Relaxed structures from a DFT study of the reaction GaCH3(g) → GaCH3* (adsorption of a growth species) on clean GaP(001)-2×4 with mixed dimers

They can include metastable forms and reference structures, such as a clean host or a free molecule. Learned potentials proposed many of the starting structures, and made any amorphous part.

A slab (Ga50H24P50), relaxed in r2SCAN+rVV10 with the first 56 atoms held:
124
Lattice="15.3776 0 0 0 15.3776 0 0 0 25" pbc="T T F"
H 0.835 0 6
H 3.01 0 6
H 6.854 0 6
H 8.524 0 6
H 10.698 0 6
H 14.543 0 6
H 3.01 3.844 6
H 4.679 3.844 6
H 6.854 3.844 6
H 10.698 3.844 6
H 12.368 3.844 6
H 14.543 3.844 6
H 0.835 7.689 6
H 3.01 7.689 6
H 6.854 7.689 6
H 8.524 7.689 6
H 10.698 7.689 6
H 14.543 7.689 6
H 3.01 11.533 6
H 4.679 11.533 6
H 6.854 11.533 6
H 10.698 11.533 6
H 12.368 11.533 6
H 14.543 11.533 6
P 1.922 0 6.929
P 5.767 0 6.929
P 9.611 0 6.929
P 13.455 0 6.929
P 1.922 3.844 6.929
P 5.767 3.844 6.929
P 9.611 3.844 6.929
P 13.455 3.844 6.929
P 1.922 7.689 6.929
P 5.767 7.689 6.929
P 9.611 7.689 6.929
P 13.455 7.689 6.929
P 1.922 11.533 6.929
P 5.767 11.533 6.929
P 9.611 11.533 6.929
P 13.455 11.533 6.929
Ga 1.922 1.922 8.288
Ga 5.767 1.922 8.288
Ga 9.611 1.922 8.288
Ga 13.455 1.922 8.288
Ga 1.922 5.767 8.288
Ga 5.767 5.767 8.288
Ga 9.611 5.767 8.288
Ga 13.455 5.767 8.288
Ga 1.922 9.611 8.288
Ga 5.767 9.611 8.288
Ga 9.611 9.611 8.288
Ga 13.455 9.611 8.288
Ga 1.922 13.455 8.288
Ga 5.767 13.455 8.288
Ga 9.611 13.455 8.288
Ga 13.455 13.455 8.288
P 3.849 1.91 9.617
P 11.562 1.909 9.617
P 7.706 1.979 9.626
P 7.704 5.725 9.6
P 3.85 5.771 9.627
P 11.562 5.774 9.627
P 3.849 9.599 9.617
P 11.561 9.597 9.617
P 7.706 9.668 9.625
P 7.704 13.413 9.6
P 3.85 13.459 9.627
P 11.562 13.463 9.627
P 0.021 1.956 9.73
P 0.021 5.737 9.74
P 0.021 9.645 9.73
P 0.021 13.426 9.74
Ga 3.903 0.003 10.949
Ga 3.903 7.692 10.949
Ga 7.735 7.684 10.883
Ga 7.735 15.373 10.884
Ga 11.658 0.005 10.954
Ga 3.911 3.83 10.992
Ga 11.53 3.831 10.987
Ga 7.765 3.872 11.027
Ga 11.658 7.694 10.954
Ga 3.911 11.519 10.992
Ga 11.53 11.52 10.986
Ga 7.765 11.561 11.027
Ga 0.042 0.008 11.123
Ga 0.042 7.698 11.123
Ga 0.08 3.84 11.195
Ga 0.081 11.529 11.195
P 5.834 7.643 12.224
P 9.679 7.647 12.183
P 5.834 15.332 12.224
P 9.679 15.336 12.183
P 5.856 3.874 12.369
P 9.631 3.875 12.404
P 5.856 11.562 12.369
P 9.63 11.564 12.404
P 2.059 0.039 12.506
P 13.396 3.814 12.524
P 2.059 7.728 12.507
P 13.396 11.502 12.524
P 13.455 0.038 12.553
P 2.087 3.815 12.575
P 13.455 7.727 12.553
P 2.087 11.503 12.575
Ga 3.114 5.799 13.4
Ga 12.384 5.787 13.4
Ga 3.114 13.487 13.4
Ga 12.385 13.476 13.399
Ga 3.254 1.895 13.546
Ga 12.244 1.906 13.549
Ga 3.255 9.584 13.548
Ga 12.244 9.594 13.546
Ga 5.936 1.849 13.613
Ga 9.559 1.833 13.608
Ga 5.938 9.538 13.613
Ga 9.561 9.522 13.608
Ga 5.621 5.814 13.798
Ga 9.876 5.837 13.79
Ga 5.621 13.502 13.798
Ga 9.877 13.526 13.79
Ga 7.746 6.787 14.714
Ga 7.746 14.475 14.713
P 7.749 1.436 15.109
P 7.751 9.126 15.109

A slab (CGa51H27P50), relaxed in r2SCAN+rVV10 with the first 56 atoms held:
129
Lattice="15.3776 0 0 0 15.3776 0 0 0 25" pbc="T T F"
H 0.835 0 6
H 3.01 0 6
H 6.854 0 6
H 8.524 0 6
H 10.698 0 6
H 14.543 0 6
H 3.01 3.844 6
H 4.679 3.844 6
H 6.854 3.844 6
H 10.698 3.844 6
H 12.368 3.844 6
H 14.543 3.844 6
H 0.835 7.689 6
H 3.01 7.689 6
H 6.854 7.689 6
H 8.524 7.689 6
H 10.698 7.689 6
H 14.543 7.689 6
H 3.01 11.533 6
H 4.679 11.533 6
H 6.854 11.533 6
H 10.698 11.533 6
H 12.368 11.533 6
H 14.543 11.533 6
P 1.922 0 6.929
P 5.767 0 6.929
P 9.611 0 6.929
P 13.455 0 6.929
P 1.922 3.844 6.929
P 5.767 3.844 6.929
P 9.611 3.844 6.929
P 13.455 3.844 6.929
P 1.922 7.689 6.929
P 5.767 7.689 6.929
P 9.611 7.689 6.929
P 13.455 7.689 6.929
P 1.922 11.533 6.929
P 5.767 11.533 6.929
P 9.611 11.533 6.929
P 13.455 11.533 6.929
Ga 1.922 1.922 8.288
Ga 5.767 1.922 8.288
Ga 9.611 1.922 8.288
Ga 13.455 1.922 8.288
Ga 1.922 5.767 8.288
Ga 5.767 5.767 8.288
Ga 9.611 5.767 8.288
Ga 13.455 5.767 8.288
Ga 1.922 9.611 8.288
Ga 5.767 9.611 8.288
Ga 9.611 9.611 8.288
Ga 13.455 9.611 8.288
Ga 1.922 13.455 8.288
Ga 5.767 13.455 8.288
Ga 9.611 13.455 8.288
Ga 13.455 13.455 8.288
P 3.844 1.877 9.607
P 11.557 1.943 9.626
P 7.707 1.974 9.626
P 3.847 5.75 9.62
P 7.709 5.752 9.621
P 11.553 5.793 9.632
P 3.852 9.588 9.622
P 11.561 9.606 9.627
P 7.705 9.667 9.635
P 3.856 13.431 9.634
P 7.704 13.382 9.624
P 11.567 13.506 9.609
P 0.015 1.957 9.727
P 0.018 5.713 9.715
P 0.022 9.645 9.716
P 0.028 13.448 9.714
Ga 3.914 7.668 10.938
Ga 7.739 7.712 10.937
Ga 11.547 11.571 10.946
Ga 3.908 15.353 10.95
Ga 7.737 15.359 10.88
Ga 11.659 0.037 10.954
Ga 3.879 3.795 10.965
Ga 7.764 3.876 11.016
Ga 11.5 3.869 11.01
Ga 11.607 7.699 10.981
Ga 3.961 11.497 11.018
Ga 0.044 0.015 11.118
Ga 0.03 7.668 11.065
Ga 7.777 11.523 11.084
Ga 0.122 11.559 11.134
Ga 0.042 3.834 11.196
P 5.818 7.613 12.248
P 5.838 15.289 12.226
P 9.68 15.372 12.183
P 5.827 3.8 12.313
P 9.661 7.769 12.283
P 9.596 3.937 12.445
P 2.013 7.675 12.449
P 9.697 11.592 12.391
P 13.48 11.6 12.44
P 2.06 0.017 12.503
P 13.462 0.069 12.548
P 13.363 3.852 12.544
P 13.491 7.668 12.507
P 2.073 11.522 12.544
P 5.874 11.461 12.462
P 2.051 3.779 12.553
Ga 12.507 9.643 13.313
Ga 3.057 5.757 13.366
Ga 3.099 9.555 13.436
Ga 3.127 13.479 13.418
Ga 12.403 13.512 13.404
Ga 3.243 1.877 13.534
Ga 12.237 1.93 13.539
Ga 12.313 5.811 13.487
Ga 5.925 1.812 13.604
Ga 9.55 1.868 13.613
Ga 5.542 5.704 13.712
Ga 10.069 9.658 13.712
Ga 9.731 5.946 13.843
Ga 5.621 9.42 13.757
Ga 5.641 13.458 13.806
Ga 9.886 13.547 13.764
Ga 7.752 14.473 14.721
Ga 7.472 6.688 14.866
P 7.739 1.436 15.108
P 6.675 8.747 15.75
Ga 8.879 9.419 15.792
C 9.624 9.441 17.612
H 10.67 9.743 17.63
H 9.537 8.442 18.045
H 9.041 10.12 18.237

A slab (CGa51H27P50), relaxed in r2SCAN+rVV10 with the first 56 atoms held:
129
Lattice="15.3776 0 0 0 15.3776 0 0 0 25" pbc="T T F"
H 0.835 0 6
H 3.01 0 6
H 6.854 0 6
H 8.524 0 6
H 10.698 0 6
H 14.543 0 6
H 3.01 3.844 6
H 4.679 3.844 6
H 6.854 3.844 6
H 10.698 3.844 6
H 12.368 3.844 6
H 14.543 3.844 6
H 0.835 7.689 6
H 3.01 7.689 6
H 6.854 7.689 6
H 8.524 7.689 6
H 10.698 7.689 6
H 14.543 7.689 6
H 3.01 11.533 6
H 4.679 11.533 6
H 6.854 11.533 6
H 10.698 11.533 6
H 12.368 11.533 6
H 14.543 11.533 6
P 1.922 0 6.929
P 5.767 0 6.929
P 9.611 0 6.929
P 13.455 0 6.929
P 1.922 3.844 6.929
P 5.767 3.844 6.929
P 9.611 3.844 6.929
P 13.455 3.844 6.929
P 1.922 7.689 6.929
P 5.767 7.689 6.929
P 9.611 7.689 6.929
P 13.455 7.689 6.929
P 1.922 11.533 6.929
P 5.767 11.533 6.929
P 9.611 11.533 6.929
P 13.455 11.533 6.929
Ga 1.922 1.922 8.288
Ga 5.767 1.922 8.288
Ga 9.611 1.922 8.288
Ga 13.455 1.922 8.288
Ga 1.922 5.767 8.288
Ga 5.767 5.767 8.288
Ga 9.611 5.767 8.288
Ga 13.455 5.767 8.288
Ga 1.922 9.611 8.288
Ga 5.767 9.611 8.288
Ga 9.611 9.611 8.288
Ga 13.455 9.611 8.288
Ga 1.922 13.455 8.288
Ga 5.767 13.455 8.288
Ga 9.611 13.455 8.288
Ga 13.455 13.455 8.288
P 3.848 1.902 9.615
P 11.559 1.917 9.622
P 7.708 1.977 9.631
P 7.706 5.73 9.605
P 3.847 5.758 9.618
P 11.553 5.803 9.646
P 3.85 9.597 9.615
P 11.56 9.602 9.616
P 7.708 9.666 9.632
P 7.707 13.399 9.611
P 11.559 13.444 9.647
P 3.85 13.46 9.622
P 0.019 1.958 9.729
P 0.024 5.715 9.717
P 0.026 9.647 9.715
P 0.029 13.449 9.717
Ga 3.908 7.677 10.93
Ga 7.741 7.687 10.903
Ga 3.907 15.375 10.949
Ga 7.739 15.364 10.884
Ga 11.655 0.004 10.95
Ga 3.905 3.82 10.986
Ga 7.768 3.876 11.03
Ga 11.517 3.851 10.99
Ga 11.619 7.738 10.992
Ga 3.931 11.523 10.984
Ga 11.513 11.483 11.022
Ga 0.046 0.016 11.121
Ga 0.064 7.672 11.061
Ga 7.784 11.546 11.055
Ga 0.125 11.558 11.137
Ga 0.071 3.837 11.197
P 5.819 7.631 12.215
P 9.655 7.718 12.248
P 5.837 15.321 12.225
P 9.683 15.337 12.191
P 5.848 3.858 12.36
P 9.626 3.898 12.428
P 5.852 11.539 12.376
P 13.472 11.574 12.441
P 2.06 0.033 12.505
P 13.459 0.054 12.546
P 13.385 3.833 12.527
P 2.039 7.702 12.469
P 13.508 7.689 12.47
P 2.082 11.522 12.55
P 9.634 11.509 12.467
P 2.076 3.805 12.568
Ga 3.095 5.787 13.386
Ga 12.382 5.808 13.435
Ga 3.124 13.489 13.406
Ga 12.413 13.497 13.422
Ga 3.254 1.891 13.538
Ga 12.243 1.919 13.537
Ga 3.178 9.576 13.469
Ga 5.939 1.841 13.609
Ga 9.557 1.842 13.612
Ga 5.767 9.51 13.635
Ga 13.107 9.643 13.747
Ga 5.593 5.794 13.777
Ga 9.824 5.888 13.808
Ga 9.395 9.518 13.79
Ga 5.636 13.485 13.793
Ga 9.876 13.509 13.781
Ga 7.754 14.47 14.724
Ga 7.652 6.805 14.756
P 7.748 1.434 15.112
P 7.491 9.126 15.178
Ga 11.311 9.365 15.348
C 11.388 9.011 17.269
H 11.54 7.936 17.401
H 10.443 9.28 17.741
H 12.211 9.534 17.754

A slab (CGa51H27P50), relaxed in r2SCAN+rVV10 with the first 56 atoms held:
129
Lattice="15.3776 0 0 0 15.3776 0 0 0 25" pbc="T T F"
H 0.835 0 6
H 3.01 0 6
H 6.854 0 6
H 8.524 0 6
H 10.698 0 6
H 14.543 0 6
H 3.01 3.844 6
H 4.679 3.844 6
H 6.854 3.844 6
H 10.698 3.844 6
H 12.368 3.844 6
H 14.543 3.844 6
H 0.835 7.689 6
H 3.01 7.689 6
H 6.854 7.689 6
H 8.524 7.689 6
H 10.698 7.689 6
H 14.543 7.689 6
H 3.01 11.533 6
H 4.679 11.533 6
H 6.854 11.533 6
H 10.698 11.533 6
H 12.368 11.533 6
H 14.543 11.533 6
P 1.922 0 6.929
P 5.767 0 6.929
P 9.611 0 6.929
P 13.455 0 6.929
P 1.922 3.844 6.929
P 5.767 3.844 6.929
P 9.611 3.844 6.929
P 13.455 3.844 6.929
P 1.922 7.689 6.929
P 5.767 7.689 6.929
P 9.611 7.689 6.929
P 13.455 7.689 6.929
P 1.922 11.533 6.929
P 5.767 11.533 6.929
P 9.611 11.533 6.929
P 13.455 11.533 6.929
Ga 1.922 1.922 8.288
Ga 5.767 1.922 8.288
Ga 9.611 1.922 8.288
Ga 13.455 1.922 8.288
Ga 1.922 5.767 8.288
Ga 5.767 5.767 8.288
Ga 9.611 5.767 8.288
Ga 13.455 5.767 8.288
Ga 1.922 9.611 8.288
Ga 5.767 9.611 8.288
Ga 9.611 9.611 8.288
Ga 13.455 9.611 8.288
Ga 1.922 13.455 8.288
Ga 5.767 13.455 8.288
Ga 9.611 13.455 8.288
Ga 13.455 13.455 8.288
P 3.844 1.905 9.606
P 11.565 1.905 9.607
P 7.705 1.966 9.612
P 7.705 5.738 9.607
P 3.857 5.791 9.642
P 11.555 5.792 9.64
P 3.854 9.586 9.627
P 11.558 9.586 9.626
P 7.706 9.652 9.633
P 7.704 13.413 9.591
P 3.845 13.466 9.615
P 11.566 13.473 9.615
P 0.02 1.957 9.728
P 0.021 5.739 9.746
P 0.021 9.639 9.736
P 0.021 13.424 9.738
Ga 3.9 0.003 10.943
Ga 11.661 0.007 10.949
Ga 7.734 7.681 10.929
Ga 7.734 15.366 10.879
Ga 3.891 3.826 10.966
Ga 11.548 3.828 10.963
Ga 7.765 3.86 10.993
Ga 3.947 7.7 11.006
Ga 11.616 7.7 11.007
Ga 3.895 11.528 10.966
Ga 11.545 11.532 10.957
Ga 7.764 11.559 11.01
Ga 0.041 0.008 11.118
Ga 0.042 7.695 11.146
Ga 0.078 3.838 11.195
Ga 0.082 11.527 11.191
P 5.831 15.326 12.212
P 9.681 15.33 12.171
P 5.843 3.83 12.306
P 9.64 3.835 12.346
P 5.878 7.657 12.332
P 9.637 7.663 12.288
P 5.835 11.588 12.318
P 9.652 11.593 12.351
P 2.057 0.036 12.503
P 13.396 3.815 12.521
P 2.075 7.716 12.54
P 13.398 11.51 12.515
P 13.456 0.036 12.55
P 2.085 3.813 12.57
P 13.438 7.714 12.584
P 2.086 11.509 12.568
Ga 3.141 5.773 13.429
Ga 12.351 5.764 13.435
Ga 3.116 13.488 13.395
Ga 12.38 13.477 13.396
Ga 3.252 1.896 13.524
Ga 12.244 1.907 13.526
Ga 3.256 9.601 13.544
Ga 12.249 9.614 13.537
Ga 5.927 1.84 13.595
Ga 9.564 1.825 13.592
Ga 5.937 9.627 13.636
Ga 9.576 9.613 13.633
Ga 5.675 5.719 13.765
Ga 9.808 5.75 13.762
Ga 5.624 13.497 13.784
Ga 9.869 13.521 13.775
Ga 7.744 14.468 14.704
P 7.747 1.445 15.093
Ga 7.735 6.169 15.082
P 7.758 9.984 15.126
Ga 7.761 8.085 16.519
C 7.809 8.536 18.427
H 8.646 9.213 18.615
H 6.892 9.073 18.68
H 7.898 7.662 19.069

A slab (CGa51H27P50), relaxed in r2SCAN+rVV10 with the first 56 atoms held:
129
Lattice="15.3776 0 0 0 15.3776 0 0 0 25" pbc="T T F"
H 0.835 0 6
H 3.01 0 6
H 6.854 0 6
H 8.524 0 6
H 10.698 0 6
H 14.543 0 6
H 3.01 3.844 6
H 4.679 3.844 6
H 6.854 3.844 6
H 10.698 3.844 6
H 12.368 3.844 6
H 14.543 3.844 6
H 0.835 7.689 6
H 3.01 7.689 6
H 6.854 7.689 6
H 8.524 7.689 6
H 10.698 7.689 6
H 14.543 7.689 6
H 3.01 11.533 6
H 4.679 11.533 6
H 6.854 11.533 6
H 10.698 11.533 6
H 12.368 11.533 6
H 14.543 11.533 6
P 1.922 0 6.929
P 5.767 0 6.929
P 9.611 0 6.929
P 13.455 0 6.929
P 1.922 3.844 6.929
P 5.767 3.844 6.929
P 9.611 3.844 6.929
P 13.455 3.844 6.929
P 1.922 7.689 6.929
P 5.767 7.689 6.929
P 9.611 7.689 6.929
P 13.455 7.689 6.929
P 1.922 11.533 6.929
P 5.767 11.533 6.929
P 9.611 11.533 6.929
P 13.455 11.533 6.929
Ga 1.922 1.922 8.288
Ga 5.767 1.922 8.288
Ga 9.611 1.922 8.288
Ga 13.455 1.922 8.288
Ga 1.922 5.767 8.288
Ga 5.767 5.767 8.288
Ga 9.611 5.767 8.288
Ga 13.455 5.767 8.288
Ga 1.922 9.611 8.288
Ga 5.767 9.611 8.288
Ga 9.611 9.611 8.288
Ga 13.455 9.611 8.288
Ga 1.922 13.455 8.288
Ga 5.767 13.455 8.288
Ga 9.611 13.455 8.288
Ga 13.455 13.455 8.288
P 3.848 1.887 9.617
P 7.706 1.937 9.626
P 11.561 1.888 9.617
P 7.704 5.745 9.601
P 3.852 5.811 9.629
P 11.558 5.814 9.628
P 3.851 9.557 9.622
P 7.705 9.62 9.623
P 11.558 9.559 9.621
P 7.704 13.436 9.592
P 3.847 13.503 9.62
P 11.563 13.508 9.619
P 0.02 1.952 9.733
P 0.021 5.738 9.745
P 0.02 9.629 9.731
P 0.02 13.428 9.737
Ga 3.853 3.843 10.921
Ga 11.585 3.846 10.916
Ga 3.846 11.527 10.894
Ga 7.764 11.544 10.938
Ga 11.591 11.531 10.886
Ga 3.956 0.013 11.018
Ga 11.603 0.017 11.024
Ga 7.763 3.857 10.962
Ga 3.966 7.687 11.043
Ga 7.733 7.667 10.958
Ga 11.595 7.69 11.045
Ga 7.734 15.353 10.953
Ga 0.04 0.006 11.139
Ga 0.078 3.838 11.193
Ga 0.04 7.689 11.155
Ga 0.08 11.522 11.166
P 5.802 3.881 12.213
P 5.795 11.588 12.181
P 9.688 11.595 12.22
P 9.681 3.888 12.252
P 9.631 15.342 12.323
P 5.905 7.642 12.404
P 9.61 7.647 12.36
P 5.88 15.337 12.36
P 2.068 0.034 12.533
P 13.398 3.824 12.505
P 2.072 11.498 12.533
P 13.409 11.499 12.481
P 13.443 0.035 12.58
P 2.082 3.821 12.554
P 2.083 7.699 12.556
P 13.431 7.699 12.601
Ga 12.397 13.443 13.388
Ga 3.101 13.453 13.386
Ga 3.259 1.928 13.532
Ga 12.237 1.942 13.536
Ga 12.313 5.744 13.454
Ga 3.177 5.752 13.451
Ga 3.237 9.609 13.517
Ga 12.264 9.621 13.519
Ga 5.942 1.972 13.584
Ga 9.548 1.96 13.585
Ga 5.898 9.707 13.585
Ga 9.6 9.692 13.583
Ga 5.74 5.657 13.831
Ga 9.744 5.689 13.833
Ga 5.602 13.411 13.772
Ga 9.894 13.438 13.779
Ga 7.752 12.523 14.687
P 7.744 2.2 15.096
P 7.75 10.159 15.061
Ga 7.741 4.568 15.28
Ga 7.721 7.263 15.276
C 7.761 4.977 17.249
H 8.656 4.492 17.645
H 7.758 6.013 17.593
H 6.882 4.481 17.664

A slab (CGa51H27P50), relaxed in r2SCAN+rVV10 with the first 56 atoms held:
129
Lattice="15.3776 0 0 0 15.3776 0 0 0 25" pbc="T T F"
H 0.835 0 6
H 3.01 0 6
H 6.854 0 6
H 8.524 0 6
H 10.698 0 6
H 14.543 0 6
H 3.01 3.844 6
H 4.679 3.844 6
H 6.854 3.844 6
H 10.698 3.844 6
H 12.368 3.844 6
H 14.543 3.844 6
H 0.835 7.689 6
H 3.01 7.689 6
H 6.854 7.689 6
H 8.524 7.689 6
H 10.698 7.689 6
H 14.543 7.689 6
H 3.01 11.533 6
H 4.679 11.533 6
H 6.854 11.533 6
H 10.698 11.533 6
H 12.368 11.533 6
H 14.543 11.533 6
P 1.922 0 6.929
P 5.767 0 6.929
P 9.611 0 6.929
P 13.455 0 6.929
P 1.922 3.844 6.929
P 5.767 3.844 6.929
P 9.611 3.844 6.929
P 13.455 3.844 6.929
P 1.922 7.689 6.929
P 5.767 7.689 6.929
P 9.611 7.689 6.929
P 13.455 7.689 6.929
P 1.922 11.533 6.929
P 5.767 11.533 6.929
P 9.611 11.533 6.929
P 13.455 11.533 6.929
Ga 1.922 1.922 8.288
Ga 5.767 1.922 8.288
Ga 9.611 1.922 8.288
Ga 13.455 1.922 8.288
Ga 1.922 5.767 8.288
Ga 5.767 5.767 8.288
Ga 9.611 5.767 8.288
Ga 13.455 5.767 8.288
Ga 1.922 9.611 8.288
Ga 5.767 9.611 8.288
Ga 9.611 9.611 8.288
Ga 13.455 9.611 8.288
Ga 1.922 13.455 8.288
Ga 5.767 13.455 8.288
Ga 9.611 13.455 8.288
Ga 13.455 13.455 8.288
P 3.85 1.91 9.616
P 11.558 1.932 9.629
P 7.704 1.986 9.632
P 7.706 5.728 9.611
P 3.852 5.765 9.627
P 11.559 5.782 9.627
P 3.852 9.599 9.618
P 11.559 9.573 9.625
P 7.707 9.661 9.632
P 7.706 13.414 9.606
P 3.849 13.464 9.624
P 11.559 13.458 9.631
P 0.024 1.932 9.705
P 0.025 5.735 9.727
P 0.022 9.664 9.708
P 0.02 13.423 9.737
Ga 3.904 0.005 10.95
Ga 7.736 0 10.888
Ga 11.656 0.012 10.946
Ga 3.921 7.686 10.945
Ga 7.75 7.681 10.909
Ga 3.92 3.825 10.994
Ga 7.764 3.878 11.045
Ga 11.538 3.877 11.012
Ga 11.667 7.664 10.992
Ga 3.906 11.525 10.984
Ga 11.526 11.501 10.983
Ga 7.767 11.556 11.031
Ga 0.041 0 11.118
Ga 0.09 3.808 11.142
Ga 0.043 7.723 11.073
Ga 0.068 11.531 11.194
P 5.838 7.639 12.247
P 9.695 7.63 12.232
P 5.833 15.34 12.227
P 9.684 15.341 12.189
P 5.844 3.894 12.395
P 9.635 3.899 12.432
P 5.846 11.579 12.359
P 9.633 11.554 12.419
P 2.056 0.036 12.503
P 13.456 0.026 12.544
P 2.056 3.781 12.54
P 13.446 3.78 12.459
P 13.502 7.729 12.504
P 2.034 7.752 12.461
P 13.389 11.485 12.523
P 2.078 11.512 12.567
Ga 2.982 5.792 13.328
Ga 3.111 13.49 13.4
Ga 12.392 13.464 13.387
Ga 3.252 1.889 13.548
Ga 12.288 1.909 13.549
Ga 3.229 9.592 13.524
Ga 9.559 1.843 13.606
Ga 5.949 1.86 13.61
Ga 9.486 9.513 13.618
Ga 5.886 9.565 13.607
Ga 12.264 9.556 13.572
Ga 13.2 5.74 13.739
Ga 5.411 5.804 13.846
Ga 9.536 5.844 13.809
Ga 5.621 13.511 13.8
Ga 9.887 13.527 13.795
Ga 7.451 6.84 14.677
Ga 7.754 14.471 14.718
P 7.755 1.436 15.111
P 7.663 9.159 15.135
Ga 11.456 5.954 15.374
C 11.436 6.137 17.318
H 11.486 5.132 17.746
H 10.516 6.609 17.659
H 12.296 6.7 17.678

A slab (CGa51H27P50), relaxed in r2SCAN+rVV10 with the first 56 atoms held:
129
Lattice="15.3776 0 0 0 15.3776 0 0 0 25" pbc="T T F"
H 0.835 0 6
H 3.01 0 6
H 6.854 0 6
H 8.524 0 6
H 10.698 0 6
H 14.543 0 6
H 3.01 3.844 6
H 4.679 3.844 6
H 6.854 3.844 6
H 10.698 3.844 6
H 12.368 3.844 6
H 14.543 3.844 6
H 0.835 7.689 6
H 3.01 7.689 6
H 6.854 7.689 6
H 8.524 7.689 6
H 10.698 7.689 6
H 14.543 7.689 6
H 3.01 11.533 6
H 4.679 11.533 6
H 6.854 11.533 6
H 10.698 11.533 6
H 12.368 11.533 6
H 14.543 11.533 6
P 1.922 0 6.929
P 5.767 0 6.929
P 9.611 0 6.929
P 13.455 0 6.929
P 1.922 3.844 6.929
P 5.767 3.844 6.929
P 9.611 3.844 6.929
P 13.455 3.844 6.929
P 1.922 7.689 6.929
P 5.767 7.689 6.929
P 9.611 7.689 6.929
P 13.455 7.689 6.929
P 1.922 11.533 6.929
P 5.767 11.533 6.929
P 9.611 11.533 6.929
P 13.455 11.533 6.929
Ga 1.922 1.922 8.288
Ga 5.767 1.922 8.288
Ga 9.611 1.922 8.288
Ga 13.455 1.922 8.288
Ga 1.922 5.767 8.288
Ga 5.767 5.767 8.288
Ga 9.611 5.767 8.288
Ga 13.455 5.767 8.288
Ga 1.922 9.611 8.288
Ga 5.767 9.611 8.288
Ga 9.611 9.611 8.288
Ga 13.455 9.611 8.288
Ga 1.922 13.455 8.288
Ga 5.767 13.455 8.288
Ga 9.611 13.455 8.288
Ga 13.455 13.455 8.288
P 3.851 1.868 9.622
P 7.705 1.931 9.623
P 11.558 1.87 9.622
P 7.704 5.747 9.592
P 3.847 5.814 9.619
P 11.563 5.819 9.62
P 3.848 9.575 9.617
P 7.706 9.626 9.626
P 11.561 9.578 9.618
P 7.704 13.434 9.601
P 3.852 13.5 9.629
P 11.558 13.503 9.628
P 0.02 1.94 9.732
P 0.02 5.739 9.737
P 0.02 9.641 9.734
P 0.021 13.427 9.745
Ga 3.847 3.838 10.894
Ga 11.591 3.842 10.887
Ga 7.764 3.855 10.939
Ga 3.853 11.531 10.921
Ga 11.586 11.535 10.917
Ga 11.595 0.001 11.045
Ga 3.956 7.702 11.018
Ga 7.734 7.664 10.953
Ga 11.603 7.706 11.023
Ga 7.764 11.546 10.963
Ga 3.967 15.375 11.043
Ga 7.734 15.356 10.958
Ga 0.041 7.695 11.138
Ga 0.041 -0.001 11.156
Ga 0.079 3.833 11.166
Ga 0.079 11.529 11.194
P 5.795 3.899 12.182
P 9.688 3.907 12.221
P 5.802 11.57 12.214
P 9.631 7.654 12.323
P 9.681 11.578 12.253
P 5.88 7.648 12.36
P 5.906 15.33 12.405
P 9.609 15.336 12.362
P 2.071 3.809 12.534
P 13.409 3.809 12.482
P 2.068 7.723 12.532
P 13.398 11.513 12.507
P 2.084 0.009 12.557
P 13.43 0.008 12.601
P 13.443 7.723 12.579
P 2.083 11.512 12.557
Ga 3.101 5.764 13.386
Ga 12.396 5.754 13.386
Ga 3.238 1.92 13.516
Ga 12.261 1.93 13.516
Ga 3.259 9.617 13.533
Ga 12.236 9.63 13.536
Ga 3.181 13.441 13.454
Ga 12.313 13.431 13.46
Ga 5.899 2.018 13.585
Ga 9.598 2.004 13.584
Ga 9.547 9.65 13.584
Ga 5.943 9.66 13.585
Ga 5.601 5.723 13.774
Ga 9.895 5.751 13.781
Ga 5.743 13.347 13.831
Ga 9.741 13.38 13.835
Ga 7.752 4.835 14.688
P 7.749 2.471 15.061
P 7.744 9.889 15.097
Ga 7.736 12.257 15.281
Ga 7.715 14.952 15.294
C 7.754 12.66 17.252
H 8.658 12.19 17.644
H 7.733 13.695 17.599
H 6.885 12.147 17.667
